Relaxed surfaces of BaSiCuLiTe4 (I-4)

Miller indices refer to the conventional cell with roughly a = 7.2 Å, c = 8.8 Å. A slab's termination, or an adsorbate's site, needn't be the most stable one. Unless it was free, the lattice is the bulk crystal's, which may come from another functional.

A (100) slab (3 Ba, 3 Cu, 3 Li, 3 Si and 12 Te atoms), relaxed in r2SCAN:
24
Lattice="7.4018 0 0 0 9.077 0 0 0 26.3189" pbc="T T F"
Te 4.916 1.671 7.727
Te 1.934 7.839 8.012
Li 7.241 0.628 8.814
Si 3.682 0.147 9.252
Ba 3.673 4.518 9.507
Cu 0.344 7.308 9.912
Te 5.307 7.655 10.534
Te 2.397 1.488 10.985
Te 5.855 3.131 11.811
Te 1.514 6.078 11.781
Ba 0 0.108 13.159
Cu 3.701 2.409 13.159
Si 0 4.579 13.159
Li 3.701 7.196 13.159
Te 1.547 3.131 14.508
Te 5.888 6.078 14.538
Te 5.005 1.488 15.334
Te 2.095 7.655 15.785
Cu 7.057 7.308 16.407
Ba 3.728 4.518 16.812
Si 3.72 0.147 17.067
Li 0.16 0.628 17.504
Te 5.468 7.839 18.306
Te 2.486 1.671 18.592

A (001) slab (3 Ba, 3 Cu, 3 Li, 3 Si and 12 Te atoms), relaxed in r2SCAN with the first 10 atoms held:
24
Lattice="7.4018 0 0 0 7.4018 0 0 0 29.4156" pbc="T T F"
Li 3.701 0 12.439
Cu 0 3.701 12.439
Te 1.339 1.559 13.248
Te 6.063 5.843 13.248
Si 0 0 14.708
Ba 3.701 3.701 14.708
Te 5.843 1.339 16.168
Te 1.559 6.063 16.168
Cu 3.701 0 16.977
Li 0 3.701 16.977
Te 2.19 2.244 8.655
Te 5.212 5.158 8.655
Li 0 3.701 9.575
Si 3.701 3.701 9.99
Ba 0 0 10.257
Te 5.254 2.383 11.566
Te 2.148 5.019 11.566
Te 2.393 2.136 17.813
Te 5.009 5.266 17.813
Ba 0 0 19.138
Si 3.701 3.701 19.318
Cu 0 3.701 20.473
Te 5.34 2.424 20.764
Te 2.062 4.978 20.764

A (211) slab (4 Ba, 4 Cu, 4 Li, 4 Si and 16 Te atoms), relaxed in r2SCAN with the first 13 atoms held:
32
Lattice="6.9276 0 0 1.9924 11.5417 0 0 0 27.7086" pbc="T T F"
Cu 0.49 0.504 12.034
Te 5.028 1.654 12.086
Te 3.565 5.694 12.504
Te 3.813 9.806 12.536
Ba 6.928 4.747 12.811
Li 6.437 8.99 13.589
Te 1.45 1.834 14.12
Si 3.954 1.691 14.366
Cu 3.464 5.934 15.144
Te 8.001 7.084 15.196
Te 4.794 3.694 15.646
Te 6.538 11.123 15.614
Ba 2.973 10.176 15.921
Te 4.04 2.52 7.853
Si 6.26 2.527 8.761
Te 3.837 7.622 8.889
Te 7.453 4.615 9.241
Te 0.346 0.383 9.355
Li 3.53 4.799 9.498
Cu 6.027 6.639 9.639
Ba 5.753 10.939 9.739
Si 2.975 7.805 11.247
Te 7.39 8.145 11.155
Li 0.579 2.661 16.812
Te 4.41 7.251 17.346
Si 6.946 7.095 17.535
Cu 5.938 10.89 18.093
Te 7.404 4.896 18.737
Te 1.982 0.789 18.753
Ba 3.809 3.908 18.817
Te 7.656 9.124 18.893
Li 3.58 9.597 19.272

A (110) slab (6 Ba, 6 Cu, 6 Li, 6 Si and 24 Te atoms), relaxed in r2SCAN:
48
Lattice="9.077 0 0 0 10.4678 0 0 0 31.5016" pbc="T T F"
Te 5.891 5.357 8.276
Te 1.539 10.26 8.365
Li 1.228 2.302 8.99
Cu 6.818 3.249 8.96
Si 4.586 5.303 10.438
Te 3.028 7.247 10.381
Si 0.236 10.316 10.465
Ba 4.521 10.401 10.469
Ba 9.06 5.452 10.631
Te 7.59 8.506 10.624
Te 7.953 2.04 10.706
Te 3.188 3.195 10.688
Te 6.036 5.392 12.523
Te 1.624 0.067 12.571
Cu 2.385 2.595 13.111
Li 2.46 7.76 13.126
Cu 6.898 7.862 13.066
Li 6.759 2.631 13.288
Te 1.498 5.047 13.713
Te 6.019 10.3 13.689
Te 7.654 7.286 15.545
Te 3.128 2.058 15.579
Ba 0.067 0 15.751
Si 4.58 0 15.751
Si 0.038 5.234 15.751
Ba 4.595 5.234 15.751
Te 3.128 8.41 15.923
Te 7.654 3.182 15.956
Te 6.019 0.167 17.813
Te 1.498 5.421 17.789
Li 6.759 7.837 18.213
Cu 6.898 2.606 18.436
Li 2.46 2.708 18.375
Cu 2.385 7.872 18.391
Te 1.624 10.401 18.93
Te 6.036 5.076 18.979
Te 3.188 7.273 20.814
Te 7.953 8.427 20.796
Te 7.59 1.962 20.878
Ba 9.06 5.016 20.87
Ba 4.521 0.067 21.033
Si 0.236 0.152 21.036
Te 3.028 3.221 21.12
Si 4.586 5.165 21.064
Cu 6.818 7.219 22.542
Li 1.228 8.166 22.511
Te 1.539 0.208 23.136
Te 5.891 5.111 23.226
